Relaxed structures from a DFT study of an N vacancy near the interface of SiO2 on Si3N4

They can include metastable forms and reference structures, such as a clean host or a free molecule. Learned potentials proposed many of the starting structures, and made any amorphous part.

A periodic cell (H11N80O75Si97, charge +3), relaxed in r2SCAN:
263
Lattice="11.3 0 0 0 11.3 0 0.0291 0.0511 25.4063" pbc="T T T"
O 8.407 8.874 0.032
O 6.277 10.164 0.113
Si 6.859 8.652 0.254
Si 3.182 9.753 0.291
O 10.525 10.596 0.305
O 8.971 5.899 0.373
N 1.796 6.507 0.373
N 10.698 7.884 0.434
Si 9.638 2.281 0.649
O 4.969 5.987 0.843
N 4.167 8.408 0.844
N 1.662 9.267 0.902
O 11.063 2.996 0.988
Si 1.138 2.063 1.053
Si 6.087 4.843 1.071
N 3.743 11.188 1.059
N 8.281 3.103 1.224
Si 5.483 10.972 1.217
Si 3.446 3.884 1.355
Si 9.994 6.622 1.382
N 6.231 1.098 1.551
O 2.532 2.584 1.687
N 5.06 3.568 1.738
N 9.258 0.887 1.818
Si 10.621 11.147 1.849
N 6.607 8.019 1.884
Si 7.756 1.608 2.01
N 11.203 5.534 1.984
Si 1.522 6.183 1.993
N 0.668 0.912 2.214
N 2.706 5.023 2.392
N 7.098 5.294 2.424
Si 5.014 8.481 2.409
Si 1.284 9.206 2.595
Si 5.51 2.207 2.687
Si 8.022 3.891 2.728
N 5.187 10.145 2.753
Si 3.732 11.099 2.846
N 9.133 7.087 2.912
N 10.967 9.81 2.864
Si 7.382 6.924 2.951
H 10.253 9.093 2.958
N 1.432 7.573 3.151
N 7.074 2.553 3.37
Si 10.972 4.575 3.382
N 2.397 10.214 3.479
N 4.282 1.333 3.606
N 9.476 3.823 3.663
H 3.484 7.289 3.703
Si 0.719 1.706 3.821
N 0.896 3.445 3.775
N 4.427 7.638 3.814
H 9.702 1.52 3.871
Si 2.365 4.347 3.907
N 10.48 1.284 4.469
Si 9.657 6.669 4.516
N 11.127 5.896 4.609
N 6.871 7.29 4.641
N 2.429 5.789 4.823
Si 1.208 6.917 4.84
N 1.966 1.139 4.913
N 3.433 3.606 5.019
Si 3.494 1.941 5.055
Si 1.961 10.687 5.08
H 7.397 2.36 5.158
N 8.484 5.467 5.201
Si 5.279 7.291 5.26
Si 9.041 3.868 5.365
Si 10.326 0.236 5.747
N 0.405 10.343 5.662
N 8.048 2.608 5.917
N 9.32 7.697 5.876
Si 3.35 5.053 6
Si 7.841 6.775 5.992
H 5.607 10.841 5.994
N 4.899 5.747 6.103
H 10.9 4.851 6.245
N 3.155 10.083 6.203
N 8.993 10.585 6.277
N 4.169 1.596 6.629
N 10.209 4.175 6.569
N 5.347 8.376 6.706
Si 4.39 11.231 6.699
Si 9.402 9.003 6.925
N 10.793 0.814 7.266
N 2.305 5.218 7.395
Si 3.898 8.987 7.359
Si 0.436 10.617 7.358
Si 7.473 2.413 7.512
Si 5.839 5.23 7.475
N 7.11 6.458 7.49
Si 1.757 6.847 7.636
N 6.075 3.485 7.661
N 6.837 0.752 7.846
Si 8.093 10.824 7.769
N 7.89 9.073 7.875
N 10.866 9.26 7.944
Si 6.537 8.05 7.994
N 1.687 0.221 8.126
Si 4.648 2.53 8.059
N 0.58 3.17 8.225
Si 10.23 3.786 8.218
N 3.18 7.705 8.213
Si 0.544 1.488 8.388
N 4.302 10.557 8.416
N 8.926 2.684 8.475
Si 1.965 4.093 8.631
N 3.27 3.106 8.875
N 4.914 5.494 8.864
N 0.633 6.952 8.961
Si 5.706 0.208 9.111
N 8.928 11.183 9.214
Si 0.279 8.591 9.333
Si 4.294 6.959 9.441
Si 2.571 10.945 9.438
N 10.205 4.878 9.525
N 5.637 8.084 9.505
Si 9.405 1.49 9.626
N 4.976 1.633 9.555
H 5.252 4.949 9.651
N 1.74 9.518 9.877
N 11.115 1.3 9.955
H 9.318 4.957 10.006
N 1.672 4.777 10.178
Si 0.239 5.728 10.206
N 6.489 10.575 10.254
Si 3.565 2.252 10.394
N 2.433 0.95 10.646
Si 8.054 11.17 10.692
N 10.927 8.692 10.903
Si 5.882 9.093 10.893
N 8.424 1.582 10.999
N 3.821 6.469 11.013
H 8.807 7.078 11.017
Si 0.629 0.847 11.401
Si 2.91 4.975 11.356
Si 1.199 9.198 11.497
N 3.693 3.436 11.676
N 11.157 6.247 11.827
Si 9.971 7.55 11.78
N 4.46 9.156 11.901
O 7.062 8.715 11.954
N 8.702 10.748 12.238
Si 3.76 7.612 12.322
N 0.968 10.673 12.278
N 2.037 7.981 12.4
Si 9.073 1.165 12.52
N 10.78 1.588 12.594
O 2.219 5.377 12.776
O 5.599 4.727 12.91
Si 1.143 6.583 12.948
Si 7.445 9.921 13.03
N 6.092 11.045 13.013
Si 4.537 3.517 13.259
N 9.607 8.159 13.333
Si 4.608 10.237 13.315
O 3.264 11.122 13.524
O 5.413 2.217 13.566
H 10.23 8.92 13.593
O 8.038 1.616 13.698
N 4.659 7.033 13.736
Si 1.702 10.743 13.829
Si 6.019 5.934 13.915
O 7.458 6.739 13.885
Si 6.501 1.124 13.969
Si 0.115 1.892 14.148
O 1.22 3.058 14.16
O 0.82 6.866 14.513
Si 8.411 7.916 14.546
O 0.886 0.547 14.627
O 3.606 3.729 14.6
O 1.522 9.397 14.662
N 7.553 9.42 14.67
N 4.851 9.517 14.882
O 10.255 2.21 15.195
Si 4.513 7.884 15.246
O 6.195 5.13 15.315
Si 2.251 3.275 15.419
O 6.364 0.503 15.47
Si 1.518 8.001 15.473
Si 6.271 10.169 15.67
O 3.043 7.596 15.819
O 9.127 7.759 15.972
O 2.421 1.853 16.228
O 5.652 7.38 16.301
O 1.526 4.353 16.435
Si 6.34 5.943 16.713
Si 10.227 2.005 16.803
O 10.518 5.791 16.818
O 0.805 8.235 16.884
O 8.727 1.57 17.136
O 0.068 0.961 17.243
Si 9.312 6.773 17.248
O 7.836 6.076 17.315
O 6.104 9.937 17.263
Si 1.674 0.896 17.375
Si 0.22 4.663 17.404
O 1.952 10.573 17.471
O 10.584 3.367 17.557
O 5.459 5.134 17.75
Si 1.195 9.261 18.103
O 4.657 2.804 18.381
Si 7.952 1.789 18.531
O 7.255 3.251 18.594
Si 5.8 10.774 18.637
O 6.822 0.689 18.677
O 2.234 1.588 18.73
Si 5.782 3.913 18.749
O 9.662 7.497 18.666
O 11.064 9.709 18.724
O 4.349 0.172 18.77
O 0.614 5.114 18.89
Si 3.799 1.656 19.14
O 2.074 8.412 19.193
Si 9.96 8.845 19.543
O 9.039 1.492 19.684
O 8.535 9.564 19.782
O 6.003 9.844 19.952
O 5.72 4.631 20.191
O 3.823 6.578 20.209
Si 0.722 4.988 20.496
Si 2.487 7.479 20.472
O 3.898 2.121 20.684
O 1.807 3.815 20.751
O 1.298 6.454 20.939
Si 7.347 9.857 20.86
Si 4.816 5.624 21.087
O 10.597 8.754 21.05
Si 8.944 1.005 21.222
O 10.624 4.575 21.276
O 7.643 0.043 21.487
Si 3.116 3.258 21.518
O 10.215 0.082 21.612
O 2.862 8.468 21.72
O 8.93 2.426 22.011
O 3.962 4.567 21.983
O 5.76 6.546 22.008
O 7.24 8.743 22.041
Si 10.807 9.973 22.123
Si 10.007 3.57 22.428
O 1.082 10.282 22.39
O 2.649 2.486 22.84
Si 6.785 7.426 22.873
Si 2.157 9.217 22.945
O 11.248 2.706 22.988
O 8.072 6.527 23.301
O 10.081 9.464 23.486
Si 1.37 2.959 23.662
O 9.291 4.33 23.69
O 1.413 4.642 23.777
O 1.25 8.156 23.794
O 3.652 6.582 24.022
O 3.191 9.83 24.064
Si 8.3 5.373 24.422
N 6.099 7.797 24.428
Si 2.513 5.53 24.579
H 9.604 1.807 24.699
O 1.45 1.906 24.907
O 6.874 4.806 25.019
Si 4.675 7.193 25.146
Si 9.942 9.284 25.069
O 3.34 4.29 25.218
Si 1.048 7.995 25.375

A periodic cell (H11N80O75Si97, charge -1), relaxed in r2SCAN:
263
Lattice="11.3 0 0 0 11.3 0 0.0291 0.0511 25.4063" pbc="T T T"
Si 1.039 7.945 0.008
O 6.309 10.167 0.106
Si 6.869 8.641 0.212
O 9.004 5.899 0.35
Si 3.2 9.746 0.313
O 10.502 10.588 0.316
N 1.802 6.495 0.403
N 10.705 7.868 0.428
Si 9.629 2.253 0.688
O 4.989 5.939 0.761
N 4.198 8.396 0.78
O 11.078 2.954 0.937
N 1.671 9.269 0.906
Si 1.15 2.025 1.068
Si 6.109 4.811 1.07
N 3.769 11.17 1.069
Si 5.505 10.937 1.247
N 8.298 3.102 1.273
Si 3.451 3.855 1.374
Si 10.002 6.612 1.415
N 6.254 1.07 1.581
O 2.548 2.544 1.687
N 5.071 3.534 1.725
N 9.252 0.866 1.817
N 6.651 7.98 1.79
Si 10.616 11.126 1.885
N 11.201 5.51 1.997
Si 1.521 6.164 2.043
Si 7.765 1.605 2.06
N 0.668 0.885 2.217
Si 5.06 8.432 2.336
N 2.695 4.974 2.396
N 7.108 5.286 2.399
Si 1.3 9.183 2.616
Si 5.509 2.173 2.714
Si 8.028 3.899 2.791
N 5.225 10.079 2.76
Si 7.372 6.926 2.945
N 9.133 7.102 2.891
N 10.974 9.776 2.861
Si 3.771 11.034 2.871
H 10.263 9.063 2.987
N 1.458 7.553 3.173
N 7.067 2.551 3.399
Si 10.965 4.6 3.446
H 3.444 7.32 3.513
N 2.403 10.196 3.493
N 4.311 1.277 3.63
N 4.445 7.453 3.58
N 9.481 3.812 3.721
Si 0.711 1.69 3.842
N 0.87 3.418 3.759
Si 2.355 4.275 3.918
H 9.721 1.823 4.114
N 10.471 1.24 4.455
Si 9.631 6.685 4.527
N 11.117 5.939 4.622
N 6.78 7.357 4.554
N 2.379 5.687 4.825
N 1.967 1.141 4.91
Si 1.273 6.919 4.948
N 3.441 3.536 5.012
Si 3.533 1.871 5.117
N 8.395 5.521 5.086
Si 1.941 10.709 5.088
H 7.403 2.427 5.207
Si 5.151 7.262 5.154
Si 9.011 3.999 5.442
N 0.376 10.359 5.663
Si 10.306 0.247 5.777
N 9.244 7.74 5.844
Si 7.736 6.818 5.894
N 8.061 2.675 5.956
Si 3.344 5 5.993
N 4.907 5.668 6.023
N 3.109 10.137 6.211
N 8.951 10.62 6.296
H 10.812 5 6.357
H 5.571 10.705 6.427
Si 3.539 8.427 6.507
N 10.147 4.291 6.65
N 5.284 8.345 6.599
N 4.186 1.53 6.697
Si 9.332 9.019 6.923
Si 4.285 11.111 6.977
N 10.774 0.802 7.301
N 2.289 5.145 7.388
Si 5.817 5.271 7.43
N 7.063 6.513 7.432
Si 0.417 10.602 7.37
Si 7.478 2.459 7.551
Si 1.656 6.763 7.593
N 6.082 3.533 7.675
Si 8.039 10.856 7.785
N 6.839 0.833 7.936
Si 6.415 8.117 7.891
N 7.811 9.114 7.866
N 10.84 9.235 7.944
Si 4.684 2.548 8.094
N 3.06 7.689 8.065
N 1.657 0.181 8.174
Si 10.259 3.766 8.231
N 0.589 3.129 8.252
Si 0.545 1.465 8.406
N 8.943 2.679 8.499
Si 1.954 4.042 8.63
N 4.237 10.842 8.712
N 4.86 5.569 8.802
N 3.271 3.074 8.894
N 0.598 6.917 9.004
Si 5.685 0.363 9.236
N 8.931 11.159 9.22
Si 4.181 7.057 9.299
Si 0.292 8.574 9.321
N 5.552 8.15 9.442
Si 2.633 10.939 9.45
Si 9.42 1.468 9.617
N 10.222 4.802 9.599
H 5.244 5.095 9.613
N 5.119 1.852 9.72
N 1.749 9.51 9.903
N 11.109 1.275 9.984
H 9.306 4.959 9.993
N 1.67 4.752 10.19
Si 0.236 5.695 10.221
N 6.485 10.631 10.3
Si 3.584 2.285 10.421
N 2.437 0.975 10.693
Si 8.068 11.164 10.683
Si 5.84 9.128 10.821
N 3.772 6.531 10.943
N 10.92 8.691 10.903
N 8.439 1.572 11.005
H 8.809 7.059 11.03
Si 2.91 5.02 11.326
Si 0.672 0.863 11.379
Si 1.182 9.214 11.489
N 3.678 3.482 11.709
Si 9.987 7.543 11.765
N 11.16 6.238 11.855
O 7.008 8.727 11.93
N 4.441 9.191 11.897
N 8.699 10.739 12.249
Si 3.742 7.641 12.267
N 0.943 10.679 12.298
N 2.027 8.02 12.443
Si 9.082 1.155 12.51
N 10.782 1.59 12.611
O 2.246 5.42 12.777
O 5.631 4.739 12.897
Si 1.148 6.604 12.943
Si 7.412 9.929 12.992
N 6.072 11.066 13.034
Si 4.541 3.546 13.238
N 9.624 8.171 13.32
Si 4.59 10.249 13.303
H 10.161 9.017 13.49
O 5.421 2.254 13.603
O 3.25 11.137 13.552
O 8.048 1.614 13.707
N 4.668 7.048 13.703
Si 1.687 10.748 13.823
Si 6.026 5.965 13.877
O 7.479 6.747 13.885
Si 6.504 1.139 13.966
Si 0.123 1.896 14.136
O 1.229 3.067 14.166
O 0.821 6.861 14.527
Si 8.422 7.949 14.513
O 3.623 3.758 14.615
N 7.557 9.435 14.646
O 0.9 0.566 14.653
O 1.498 9.428 14.711
N 4.834 9.537 14.884
O 10.286 2.242 15.214
Si 4.517 7.903 15.2
O 6.202 5.153 15.288
Si 2.267 3.29 15.404
O 6.372 0.52 15.48
Si 1.529 8.003 15.455
Si 6.268 10.177 15.625
O 3.053 7.596 15.796
O 9.124 7.771 15.96
O 2.444 1.873 16.238
O 5.635 7.391 16.294
O 1.526 4.352 16.445
Si 6.332 5.961 16.678
Si 10.255 2.009 16.805
O 10.498 5.775 16.814
O 0.842 8.207 16.898
O 8.758 1.557 17.138
Si 9.303 6.782 17.221
O 6.138 9.942 17.24
O 0.091 0.964 17.261
O 7.823 6.091 17.31
Si 1.699 0.894 17.358
Si 0.22 4.666 17.401
O 1.973 10.57 17.473
O 10.595 3.363 17.589
O 5.468 5.122 17.716
Si 1.224 9.248 18.096
O 4.68 2.791 18.369
Si 7.976 1.784 18.525
O 7.276 3.247 18.57
O 9.667 7.496 18.646
Si 5.832 10.764 18.609
O 6.839 0.693 18.681
O 2.26 1.57 18.726
Si 5.801 3.911 18.718
O 11.091 9.698 18.713
O 4.378 0.162 18.76
O 0.614 5.13 18.886
Si 3.824 1.643 19.132
O 2.098 8.418 19.21
Si 9.978 8.838 19.525
O 9.057 1.491 19.681
O 8.56 9.576 19.742
O 6.035 9.838 19.93
O 5.742 4.628 20.157
O 3.831 6.561 20.191
Si 0.742 4.981 20.491
Si 2.508 7.474 20.488
O 3.918 2.11 20.674
O 1.846 3.817 20.709
Si 7.38 9.838 20.842
O 1.313 6.447 20.935
O 10.599 8.732 21.032
Si 4.84 5.618 21.068
Si 8.983 0.986 21.219
O 10.653 4.547 21.267
Si 3.133 3.251 21.512
O 7.677 11.324 21.473
O 10.254 0.054 21.572
O 2.894 8.438 21.739
O 8.974 2.402 22.007
O 4.001 4.547 21.954
O 5.797 6.546 21.951
O 7.293 8.704 21.992
Si 10.844 9.948 22.115
O 1.125 10.241 22.332
Si 10.046 3.552 22.447
O 2.661 2.485 22.826
Si 6.814 7.403 22.865
O 11.295 2.69 22.978
Si 2.182 9.195 22.974
O 8.089 6.478 23.264
O 10.145 9.467 23.48
Si 1.402 2.957 23.696
O 9.322 4.324 23.673
O 1.43 4.639 23.765
O 1.27 8.145 23.814
O 3.643 6.551 24.003
O 3.194 9.852 24.062
Si 8.324 5.357 24.432
N 6.098 7.799 24.362
Si 2.511 5.525 24.623
H 9.548 1.819 24.72
O 1.492 1.886 24.909
O 6.906 4.764 24.999
Si 4.69 7.183 25.114
Si 9.961 9.269 25.075
O 3.314 4.254 25.225
O 8.433 8.892 25.276

A periodic cell (H11N80O75Si97, charge -3), relaxed in r2SCAN:
263
Lattice="11.3 0 0 0 11.3 0 0.0291 0.0511 25.4063" pbc="T T T"
O 6.269 10.158 0.098
N 1.717 6.409 0.229
Si 6.838 8.635 0.217
O 8.911 5.947 0.322
Si 3.171 9.743 0.273
O 10.44 10.6 0.303
N 10.668 7.851 0.367
Si 9.566 2.222 0.675
O 4.955 5.921 0.732
O 11.041 2.888 0.838
N 4.149 8.38 0.751
N 1.621 9.291 0.79
Si 1.114 1.974 1.03
N 3.738 11.161 1.039
Si 6.07 4.796 1.066
Si 5.467 10.929 1.245
N 8.258 3.096 1.277
Si 3.403 3.822 1.349
Si 9.947 6.613 1.393
N 6.219 1.061 1.58
O 2.516 2.497 1.62
N 5.029 3.52 1.704
N 9.204 0.853 1.819
N 6.6 7.975 1.781
N 11.109 5.432 1.887
Si 1.44 6.076 1.868
Si 10.574 11.114 1.887
Si 7.723 1.602 2.077
N 0.628 0.865 2.197
N 2.625 4.942 2.338
Si 5 8.417 2.335
N 7.063 5.282 2.39
Si 1.27 9.135 2.526
Si 5.461 2.167 2.708
N 5.173 10.072 2.744
Si 7.981 3.898 2.801
N 1.413 7.475 2.815
N 10.951 9.749 2.817
N 9.08 7.123 2.86
Si 3.715 11.032 2.858
Si 7.315 6.931 2.966
H 10.244 9.043 2.991
N 7.013 2.55 3.401
Si 10.909 4.579 3.39
N 2.36 10.152 3.446
H 3.42 7.219 3.469
N 4.259 1.29 3.615
N 4.402 7.439 3.573
N 0.834 3.408 3.709
N 9.434 3.777 3.71
Si 0.698 1.678 3.833
Si 2.278 4.356 3.925
H 9.726 1.883 4.143
N 10.449 1.244 4.445
N 11.071 5.904 4.503
Si 9.63 6.711 4.5
N 6.705 7.381 4.564
Si 1.151 7.147 4.692
N 2.285 5.801 4.795
N 1.949 1.088 4.879
N 3.337 3.588 5.029
N 8.363 5.541 5.038
Si 3.463 1.908 5.111
Si 1.907 10.61 5.077
H 7.417 2.442 5.214
Si 5.04 7.325 5.225
Si 9.005 4.039 5.435
N 0.332 10.413 5.685
Si 10.3 0.282 5.796
N 9.215 7.749 5.828
Si 7.698 6.831 5.866
N 8.08 2.692 5.957
Si 3.256 5.127 5.987
N 4.881 5.673 6.056
N 3.063 10.053 6.239
H 10.818 5.047 6.346
N 8.953 10.636 6.311
H 5.541 10.745 6.35
N 10.137 4.354 6.65
N 4.133 1.519 6.681
Si 3.552 8.329 6.7
N 5.335 8.395 6.718
Si 9.358 9.022 6.917
Si 4.25 11.076 6.935
N 10.757 0.841 7.331
N 2.313 5.227 7.44
Si 5.817 5.257 7.431
N 7.087 6.485 7.427
Si 0.411 10.62 7.381
Si 7.479 2.459 7.545
N 6.069 3.498 7.638
Si 1.806 6.938 7.697
Si 8.065 10.846 7.802
N 6.852 0.817 7.933
Si 6.49 8.098 7.943
N 7.879 9.106 7.914
N 10.814 9.278 7.986
Si 4.661 2.536 8.062
N 1.658 0.215 8.175
Si 10.273 3.814 8.228
N 0.604 3.175 8.253
Si 0.556 1.507 8.4
N 3.271 7.673 8.369
N 8.944 2.724 8.504
Si 1.981 4.099 8.63
N 4.247 10.831 8.693
N 3.269 3.078 8.9
N 4.994 5.493 8.909
N 0.655 6.96 9.121
Si 5.689 0.353 9.218
N 8.938 11.203 9.245
Si 0.287 8.594 9.338
Si 2.643 10.952 9.433
Si 4.374 6.98 9.453
Si 9.44 1.511 9.613
N 10.262 4.822 9.624
N 5.746 8.07 9.566
N 5.121 1.844 9.704
H 5.424 4.954 9.652
H 9.338 5.078 9.945
N 1.732 9.565 9.92
N 11.131 1.318 9.995
N 1.711 4.76 10.232
Si 0.282 5.721 10.254
N 6.496 10.66 10.339
Si 3.601 2.29 10.412
N 2.462 0.98 10.704
Si 8.079 11.215 10.698
N 10.93 8.72 10.95
Si 5.924 9.128 10.867
N 8.464 1.621 11.02
N 3.898 6.473 11.073
H 8.834 7.066 11.087
Si 0.711 0.875 11.366
Si 2.95 5.012 11.367
Si 1.202 9.229 11.498
N 3.713 3.466 11.741
Si 10.024 7.553 11.8
N 11.178 6.239 11.912
O 7.08 8.761 11.999
N 4.51 9.177 11.95
Si 3.787 7.637 12.32
N 0.974 10.697 12.319
N 8.735 10.791 12.269
Si 9.116 1.199 12.514
N 2.067 8.024 12.454
N 10.816 1.61 12.624
O 2.269 5.412 12.819
O 5.662 4.746 12.959
Si 1.183 6.608 12.959
Si 7.473 9.975 13.029
N 6.114 11.088 13.085
Si 4.565 3.549 13.259
Si 4.638 10.254 13.329
N 9.659 8.184 13.364
H 10.191 9.035 13.521
O 3.295 11.141 13.58
O 8.083 1.653 13.728
O 5.449 2.27 13.66
N 4.689 7.057 13.788
Si 1.726 10.764 13.826
Si 6.043 5.978 13.931
O 7.494 6.769 13.941
Si 6.546 1.167 13.998
Si 0.154 1.902 14.143
O 1.245 3.088 14.199
Si 8.451 7.972 14.542
O 3.648 3.764 14.649
O 0.877 6.87 14.555
O 0.945 0.583 14.672
O 1.537 9.45 14.728
N 7.615 9.475 14.686
N 4.881 9.56 14.927
O 10.314 2.238 15.227
O 6.233 5.171 15.347
Si 4.55 7.933 15.263
Si 2.29 3.302 15.425
O 6.423 0.552 15.521
Si 1.562 8.026 15.469
Si 6.32 10.207 15.644
O 3.083 7.655 15.873
O 9.129 7.782 16.003
O 2.461 1.883 16.264
O 5.66 7.416 16.367
O 1.55 4.359 16.477
Si 6.354 5.985 16.729
Si 10.271 2.01 16.813
O 10.509 5.774 16.826
O 0.827 8.225 16.893
O 8.769 1.57 17.149
Si 9.322 6.785 17.249
O 0.099 0.963 17.28
O 6.2 9.959 17.26
Si 1.708 0.893 17.364
Si 0.234 4.669 17.416
O 7.845 6.096 17.369
O 1.98 10.569 17.488
O 10.612 3.363 17.6
O 5.48 5.149 17.764
Si 1.22 9.247 18.098
O 4.694 2.792 18.341
Si 7.988 1.799 18.535
O 7.287 3.262 18.581
Si 5.855 10.776 18.616
O 4.394 0.163 18.736
O 6.844 0.72 18.709
O 2.272 1.563 18.736
Si 5.805 3.912 18.732
O 9.7 7.49 18.674
O 11.091 9.71 18.72
O 0.607 5.136 18.904
Si 3.843 1.645 19.112
O 2.082 8.389 19.197
Si 9.989 8.843 19.541
O 9.069 1.498 19.687
O 8.562 9.568 19.747
O 6.04 9.851 19.938
O 5.725 4.594 20.185
O 3.801 6.518 20.188
Si 0.741 4.966 20.51
Si 2.495 7.457 20.485
O 3.957 2.117 20.648
O 1.854 3.802 20.684
Si 7.385 9.831 20.853
O 1.303 6.435 20.954
O 10.612 8.742 21.04
Si 4.816 5.594 21.083
Si 8.984 0.99 21.225
O 10.653 4.526 21.278
Si 3.127 3.218 21.5
O 7.684 11.319 21.476
O 10.261 0.065 21.556
O 2.895 8.451 21.701
O 5.764 6.557 21.927
O 8.944 2.409 22.005
O 3.986 4.513 21.97
O 7.284 8.691 21.987
Si 10.854 9.965 22.123
O 1.136 10.267 22.301
Si 10.032 3.54 22.466
O 2.632 2.378 22.756
Si 6.786 7.391 22.866
Si 2.183 9.204 22.946
O 11.265 2.638 22.964
O 8.043 6.431 23.218
O 10.128 9.497 23.467
O 1.473 4.555 23.632
Si 1.395 2.877 23.656
O 9.311 4.32 23.682
O 1.246 8.155 23.741
O 3.66 6.514 23.943
O 3.218 9.848 24.009
Si 8.275 5.343 24.426
N 6.075 7.789 24.353
Si 2.517 5.467 24.519
H 9.421 1.793 24.709
O 1.484 1.815 24.866
O 6.862 4.732 24.978
Si 4.657 7.17 25.097
Si 9.93 9.27 25.068
O 3.294 4.212 25.183
O 8.393 8.897 25.233
Si 1.039 7.971 25.351
